Relaxed structures from a DFT study of an O vacancy holding one H in amorphous In-Zn oxide (In:Zn = 2:1)

They can include metastable forms and reference structures, such as a clean host or a free molecule. Learned potentials proposed many of the starting structures, and made any amorphous part.

A periodic cell (HIn48O95Zn24, charge +1), relaxed in r2SCAN:
168
Lattice="13.0018 0 0 0 13.0018 0 0 0 13.0018" pbc="T T T"
O 3.935 4.027 0.133
O 6.738 5.249 0.105
O 4.382 11.338 0.074
O 6.823 12.944 0.057
In 8.761 4.792 0.272
O 4.618 7.474 0.317
Zn 2.676 2.72 0.747
Zn 12.743 3.918 0.795
O 7.722 2.899 0.99
O 2.248 6.223 1.05
In 5.659 3.416 1.212
Zn 0.356 6.671 1.219
O 9.729 12.093 1.302
O 4.331 1.666 1.42
Zn 5.935 6.461 1.352
In 2.933 8.279 1.456
O 0.551 0.422 1.739
Zn 9.957 10.186 1.725
In 10.72 1.018 1.762
H 1.452 0.036 1.886
O 12.055 10.331 1.875
In 7.729 12.426 1.906
O 4.74 9.566 1.991
O 11.808 2.748 2.103
O 9.506 4.929 2.219
Zn 4.487 11.456 2.198
O 12.872 5.208 2.268
O 7.043 7.457 2.534
O 10.142 8.4 2.504
O 4.949 5.049 2.554
O 0.952 8.101 2.563
O 2.927 12.442 2.629
O 8.817 1.147 2.746
O 2.19 3.138 2.694
In 2.846 5.213 2.771
Zn 12.535 11.886 2.929
In 8.406 3.234 3.094
O 5.996 12.394 3.075
Zn 0.391 2.084 3.232
O 3.561 7.386 3.244
In 12.053 8.655 3.151
O 6.356 2.949 3.349
In 3.294 1.406 3.373
In 11.295 4.477 3.401
In 8.893 6.865 3.405
O 11.371 0.223 3.606
In 5.437 8.306 3.583
O 8.539 11.193 3.63
Zn 6.063 1.221 4.117
In 1.758 11.64 4.183
In 5.861 4.742 4.45
O 7.901 5.065 4.377
In 9.449 12.93 4.44
O 1.47 0.89 4.47
In 1.931 7.932 4.504
O 2.801 9.863 4.523
O 9.924 3.201 4.591
O 12.692 3.353 4.701
O 10.584 6.039 4.695
O 2.362 5.721 4.809
O 4.436 1.685 5.039
O 8.732 8.221 5.022
In 6.605 11.454 5.021
O 12.775 8.396 5.087
O 7.452 0.503 5.235
O 5.637 6.829 5.171
Zn 9.351 9.983 5.235
O 5.832 9.449 5.308
In 1.009 4.535 5.762
O 11.004 10.968 5.815
O 4.682 11.913 5.802
In 11.353 2.375 6
In 9.193 4.706 6.037
Zn 11.406 7.15 6.051
In 12.953 10.278 6.14
O 9.954 0.865 6.232
In 7.157 7.886 6.292
In 3.921 10.047 6.288
O 5.081 4.466 6.356
O 8.151 11.022 6.359
O 1.489 11.703 6.391
In 4.05 6.309 6.492
O 2.806 8.03 6.504
In 1.442 0.837 6.579
Zn 4.5 0.622 6.659
O 1.737 2.942 6.739
O 0.012 6.028 6.831
In 7.966 1.101 7.176
O 10.84 3.997 7.211
O 8 6.065 7.16
O 12.434 0.995 7.332
In 10.883 12.364 7.407
O 8.058 3.221 7.463
O 10.589 7.602 7.7
O 0.263 9.183 7.83
O 6.05 0.497 7.93
In 1.271 7.376 7.902
O 3.026 0.999 8.022
In 6.421 4.756 7.983
O 2.689 5.524 8.021
O 7.74 8.741 8.125
Zn 8.066 10.811 8.226
O 5.29 6.909 8.279
O 4.637 10.182 8.276
In 2.895 3.351 8.369
O 9.023 12.612 8.379
In 12.043 5.123 8.54
O 11.532 11.115 8.932
O 4.976 3.475 8.958
In 8.887 6.973 8.974
Zn 5.449 11.847 8.976
Zn 12.562 1.934 9.129
In 11.605 8.835 9.091
O 0.366 3.684 9.286
In 9.071 3.595 9.515
O 2.432 8.102 9.538
In 6.122 8.805 9.461
In 5.823 1.722 9.648
O 7.588 5.098 9.702
O 10.295 5.334 9.683
In 3.711 6.443 9.671
O 12.761 6.85 9.653
Zn 3.307 9.829 9.675
O 10.716 2.116 9.796
O 6.96 10.891 9.839
Zn 9.497 0.608 9.91
O 7.861 1.854 9.972
In 2.664 0.6 10.105
In 0.175 11.445 10.114
O 2.289 11.363 10.222
O 0.483 0.587 10.263
O 4.734 0.059 10.405
O 2.774 2.773 10.401
O 10.153 8.078 10.401
O 7.413 7.665 10.727
O 12.902 9.432 10.751
O 4.664 9.105 10.914
O 4.842 5.515 11.039
Zn 1.127 4.026 11.09
Zn 4.37 3.618 11.23
O 2.11 5.811 11.174
In 1.117 7.68 11.175
Zn 6.702 5.921 11.254
In 11.177 6.319 11.41
O 8.937 12.857 11.543
Zn 7.465 11.551 11.618
Zn 11.079 2.755 11.672
O 5.722 2.227 11.824
O 9.225 3.366 11.805
O 12.037 4.447 12.023
In 8.876 8.55 12.031
In 7.837 1.736 12.194
O 2.585 0.355 12.308
O 0.231 11.637 12.325
In 2.412 11.195 12.381
Zn 10.371 12.029 12.466
In 0.442 0.784 12.56
Zn 3.562 5.883 12.609
O 10.367 10.034 12.64
In 4.759 0.435 12.681
O 11.316 0.994 12.698
O 9.523 6.631 12.665
O 12.564 7.482 12.679
O 1.025 2.822 12.766
O 7.437 9.941 12.778
O 1.851 9.217 12.867
In 5.419 9.396 12.856
In 12.464 9.669 12.858

A periodic cell (HIn48O95Zn24, charge +1), relaxed in HSE06:
168
Lattice="13.0018 0 0 0 13.0018 0 0 0 13.0018" pbc="T T T"
O 6.75 5.276 0.09
O 4.364 11.34 0.075
O 6.804 12.947 0.07
O 3.94 4.022 0.154
In 8.749 4.806 0.274
O 4.619 7.482 0.321
Zn 2.658 2.732 0.765
Zn 12.723 3.904 0.791
O 7.664 2.911 0.991
O 2.258 6.22 1.083
Zn 0.365 6.685 1.233
In 5.632 3.412 1.255
Zn 5.952 6.471 1.345
O 9.696 12.073 1.306
O 4.316 1.66 1.429
In 2.939 8.273 1.46
O 0.57 0.416 1.721
Zn 9.981 10.159 1.673
In 10.729 1.006 1.75
O 12.06 10.325 1.817
H 1.46 0.026 1.891
In 7.725 12.453 1.914
O 4.739 9.569 1.989
O 11.803 2.734 2.118
O 9.492 4.917 2.212
O 12.81 5.217 2.234
Zn 4.485 11.463 2.209
O 10.183 8.415 2.545
O 4.954 5.058 2.571
O 7.051 7.448 2.558
O 0.971 8.107 2.576
O 8.827 1.173 2.712
O 2.198 3.151 2.707
O 2.928 12.438 2.68
In 2.862 5.218 2.789
Zn 12.545 11.867 2.922
In 8.402 3.248 3.087
O 6.003 12.406 3.073
Zn 0.374 2.086 3.249
In 12.098 8.72 3.156
O 3.575 7.408 3.256
In 3.264 1.401 3.384
O 6.367 2.976 3.379
In 11.284 4.476 3.398
In 8.916 6.888 3.418
O 11.349 0.197 3.569
In 5.449 8.312 3.576
O 8.517 11.244 3.663
Zn 6.054 1.237 4.127
In 1.727 11.623 4.196
In 5.889 4.788 4.45
O 7.917 5.092 4.38
In 9.443 12.976 4.417
O 1.454 0.91 4.48
In 1.95 7.935 4.515
O 9.911 3.211 4.587
O 2.788 9.87 4.593
O 12.674 3.372 4.721
O 10.58 6.03 4.698
O 2.331 5.723 4.786
O 4.415 1.658 5.032
O 8.75 8.238 5.026
In 6.632 11.472 5.016
O 12.789 8.405 5.085
O 7.461 0.532 5.231
O 5.646 6.854 5.19
Zn 9.348 10.017 5.235
O 5.862 9.459 5.275
In 1.012 4.534 5.764
O 11.021 10.956 5.844
O 4.736 11.896 5.839
In 11.332 2.402 6.013
In 9.201 4.723 6.03
Zn 11.433 7.142 6.047
O 9.967 0.865 6.21
In 12.953 10.268 6.166
O 5.112 4.492 6.343
In 7.185 7.887 6.278
In 3.983 10.03 6.279
O 8.146 11.037 6.371
O 1.419 11.741 6.389
In 4.089 6.32 6.531
O 2.822 7.996 6.508
In 1.414 0.857 6.576
Zn 4.505 0.611 6.664
O 1.735 2.955 6.754
O 0.03 6.014 6.851
In 7.976 1.099 7.165
O 10.837 4.027 7.198
O 8.002 6.06 7.16
O 12.415 1.026 7.331
In 10.895 12.374 7.393
O 8.076 3.205 7.473
O 10.605 7.58 7.705
O 0.271 9.141 7.823
O 6.07 0.5 7.934
In 1.291 7.355 7.9
O 3.008 0.991 8.006
In 6.447 4.723 7.971
O 2.714 5.504 8.028
O 7.732 8.73 8.11
Zn 8.076 10.817 8.228
In 2.938 3.333 8.345
O 5.279 6.905 8.311
O 4.639 10.161 8.269
O 9.05 12.636 8.369
In 12.025 5.131 8.548
O 4.997 3.442 8.918
O 11.577 11.112 8.893
In 8.894 6.971 8.962
Zn 5.45 11.838 8.97
Zn 12.543 1.933 9.142
In 11.623 8.813 9.085
O 0.314 3.692 9.307
In 9.06 3.595 9.541
O 2.432 8.072 9.546
In 6.13 8.797 9.454
In 5.82 1.706 9.647
O 7.579 5.076 9.688
O 10.281 5.334 9.69
In 3.703 6.418 9.68
O 12.756 6.838 9.665
Zn 3.311 9.804 9.666
O 10.692 2.123 9.809
O 6.966 10.889 9.827
Zn 9.459 0.621 9.922
O 7.841 1.871 10.004
In 2.66 0.597 10.091
In 0.187 11.44 10.1
O 2.29 11.348 10.208
O 0.491 0.577 10.257
O 4.718 0.055 10.385
O 2.778 2.772 10.367
O 10.161 8.076 10.387
O 7.432 7.646 10.684
O 12.913 9.427 10.736
O 4.688 9.118 10.908
O 4.829 5.49 11.037
Zn 1.119 4.024 11.079
Zn 4.355 3.601 11.249
O 2.108 5.814 11.193
Zn 6.691 5.913 11.229
In 1.109 7.668 11.17
In 11.176 6.315 11.413
Zn 7.456 11.544 11.623
O 8.912 12.869 11.557
Zn 11.058 2.755 11.68
O 5.69 2.197 11.809
O 9.205 3.358 11.841
O 12.012 4.447 12.032
In 8.87 8.535 11.995
In 7.798 1.747 12.209
O 2.586 0.339 12.285
O 0.245 11.625 12.299
In 2.411 11.183 12.355
Zn 10.341 12.03 12.471
In 0.451 0.768 12.556
Zn 3.562 5.878 12.623
O 10.36 10.027 12.608
In 4.743 0.432 12.686
O 11.328 0.978 12.708
O 9.523 6.636 12.654
O 12.572 7.488 12.672
O 7.419 9.902 12.737
O 1.016 2.808 12.758
In 12.458 9.665 12.821
O 1.873 9.212 12.864
In 5.4 9.404 12.854
